Relaxed structures: CaSi on Si(110), with segregated As

The contact is strained to fit the semiconductor's face, in one or more orientations, and the learned potential PET-MAD chose the terminations. DFT then relaxed each cell, with the semiconductor's middle held.

A periodic cell with two interfaces (As2Ca12Si66), relaxed in r2SCAN:
80
Lattice="3.8464 5.4397 0 -3.8464 5.4397 0 -0.0318 -0.6333 39.8497" pbc="T T T"
Si -1.923 2.72 0
Si 1.923 2.72 0
Si 0 4.08 0
Si 0 9.519 0
Si 0 0 1.923
Si 0 5.44 1.923
Si -1.923 6.8 1.923
Si 1.923 6.8 1.923
Si -1.923 2.72 3.846
Si 1.923 2.72 3.846
Si 0 4.08 3.846
Si 0 9.519 3.846
Si -0.005 -0.005 5.777
Si -0.003 5.435 5.777
Si -1.927 6.798 5.767
Si 1.919 6.801 5.768
Si -1.929 2.714 7.69
Si 1.917 2.714 7.689
Si -0.007 4.077 7.707
Si -0.005 9.517 7.707
Si -0.017 -0.011 9.641
Si 0.002 5.428 9.641
Si -1.931 6.775 9.594
Si 1.915 6.801 9.61
Si -1.934 2.72 11.522
Si 1.913 2.737 11.473
Si -0.012 4.088 11.586
Si -0.009 9.528 11.586
As -1.936 6.717 13.381
Si 1.91 6.794 13.42
Si 0.083 5.348 13.6
Si 3.738 5.349 13.6
Ca 0 2.802 15.133
Ca -0.029 8.241 15.132
Ca -1.939 5.613 16.18
Ca 1.908 5.641 16.16
Si 1.907 2.961 17.535
Si -1.939 2.957 17.558
Si -0.014 1.591 18.002
Si -0.018 7.029 17.997
Ca -0.015 4.377 19.417
Ca -0.018 9.815 19.411
Ca -1.942 7.216 20.439
Ca 1.907 7.217 20.446
Si -1.939 4.564 21.859
Si 1.904 4.562 21.855
Si -0.018 3.193 22.321
Si -0.018 8.636 22.299
Ca -0.018 0.515 23.694
Ca -0.017 5.982 23.676
Ca -1.926 3.356 24.724
Ca 1.889 3.355 24.722
Si -2.04 6.25 26.254
Si 2 6.25 26.254
Si -0.02 10.244 26.434
As -0.02 4.883 26.474
Si -1.943 7.512 28.266
Si 1.9 7.512 28.266
Si -0.022 8.879 28.332
Si -0.022 3.423 28.381
Si -1.957 6.173 30.211
Si 1.909 6.173 30.211
Si -0.024 10.24 30.242
Si -0.024 4.827 30.258
Si -1.949 7.527 32.143
Si 1.896 7.527 32.143
Si -0.026 3.451 32.163
Si -0.026 8.889 32.162
Si -0.029 4.808 34.084
Si -1.953 6.172 34.073
Si 1.896 6.172 34.073
Si -0.028 10.245 34.082
Si -0.032 3.446 36.003
Si -1.955 7.526 36.003
Si 1.891 7.526 36.003
Si -0.032 8.886 36.003
Si -0.032 4.806 37.927
Si -1.955 6.166 37.927
Si 1.891 6.166 37.927
Si -0.032 10.246 37.927

A periodic cell with two interfaces (As2Ca20Si96), relaxed in r2SCAN:
118
Lattice="3.8464 5.4397 0 -7.6929 5.4397 0 2.1317 -0.8896 39.6318" pbc="T T T"
Si -1.923 2.72 0
Si 1.923 2.72 0
Si -3.846 4.08 0
Si 0 4.08 0
Si -1.923 8.159 0
Si -3.846 9.519 0
Si -3.846 5.44 1.923
Si 0 5.44 1.923
Si 3.846 5.44 1.923
Si -5.77 6.8 1.923
Si -1.923 6.8 1.923
Si 1.923 6.8 1.923
Si -1.923 2.72 3.846
Si 1.923 2.72 3.846
Si -3.846 4.08 3.846
Si 0 4.08 3.846
Si -1.923 8.16 3.846
Si -3.846 9.519 3.846
Si -3.858 5.438 5.777
Si 3.816 5.425 5.782
Si -0.01 5.462 5.762
Si -5.795 6.783 5.755
Si -1.943 6.816 5.771
Si 1.919 6.818 5.779
Si -1.915 2.75 7.704
Si 1.869 2.685 7.674
Si -3.86 4.08 7.71
Si 0.006 4.117 7.69
Si -1.959 8.185 7.688
Si -3.918 9.509 7.725
Si -5.861 6.698 9.549
Si -3.866 5.473 9.614
Si 0.02 5.534 9.583
Si -1.93 6.82 9.587
Si 3.741 5.364 9.712
Si 1.922 6.917 9.682
Si 0.063 4.101 11.43
Si 1.822 2.536 11.457
Si -4.034 4.179 11.575
Si -1.924 8.06 11.558
Si -3.919 9.283 11.586
Si -1.953 2.861 11.661
Ca -0.189 0.82 13.267
As 0.662 5.232 13.532
Ca -2.124 5.903 13.523
Si -4.902 5.319 13.618
Ca -3.354 2.722 14.24
Ca 2.504 2.885 14.284
Si -2.397 9.07 14.513
Si -0.468 3.484 14.8
Si 4.093 4.66 16.363
Si -1.691 4.62 16.455
Ca 1.202 5.33 16.553
Ca -4.57 5.362 16.557
Ca -1.92 7.597 17.194
Ca 0.032 2.104 17.283
Si -2.905 2.834 17.443
Si 2.891 2.869 17.454
Si -4.158 3.855 19.264
Si 1.637 3.86 19.27
Ca -1.291 4.585 19.501
Ca 4.485 4.588 19.47
Ca -4.37 6.806 20.141
Ca 1.404 6.809 20.111
Si 0.426 2.099 20.347
Si -1.522 7.533 20.34
Si -0.824 3.116 22.168
Si -2.773 8.524 22.156
Ca -3.761 3.845 22.336
Ca 2.037 3.794 22.416
Ca 0.849 0.584 23.057
Ca -1.077 6.058 23.064
Si -3.966 6.731 23.244
Si 1.82 6.766 23.16
Si 0.596 7.896 24.818
Si 2.524 2.316 25.088
Ca -0.359 3.213 25.376
Ca -2.375 8.491 25.354
Si 1.204 0.621 26
Ca 2.269 5.472 26.108
As -0.516 6.141 26.091
Ca -3.512 5.107 26.365
Si -1.724 3.064 27.972
Si 0.36 1.752 28.051
Si 2.109 3.302 28.072
Si -3.595 7.509 28.059
Si 0.108 7.257 28.201
Si -1.648 8.82 28.178
Si -3.561 5.994 29.929
Si 0.202 0.451 30.013
Si -1.741 4.444 29.951
Si 2.116 4.541 30.044
Si 0.164 5.823 30.047
Si -5.498 4.663 30.084
Si 0.205 1.841 31.92
Si -1.741 3.169 31.926
Si 2.149 3.176 31.944
Si 0.184 7.243 31.94
Si -3.586 7.292 31.912
Si -1.68 8.675 31.958
Si -3.618 5.928 33.848
Si 0.211 0.477 33.85
Si -1.721 4.535 33.855
Si 2.142 4.539 33.863
Si -5.546 4.572 33.88
Si 0.207 5.893 33.866
Si 0.209 1.83 35.785
Si -1.715 3.19 35.785
Si 2.132 3.19 35.785
Si -3.638 7.27 35.785
Si 0.209 7.27 35.785
Si -1.715 8.63 35.785
Si 0.209 0.47 37.709
Si -5.561 4.55 37.709
Si -1.715 4.55 37.709
Si 2.132 4.55 37.709
Si -3.638 5.91 37.709
Si 0.208 5.91 37.709
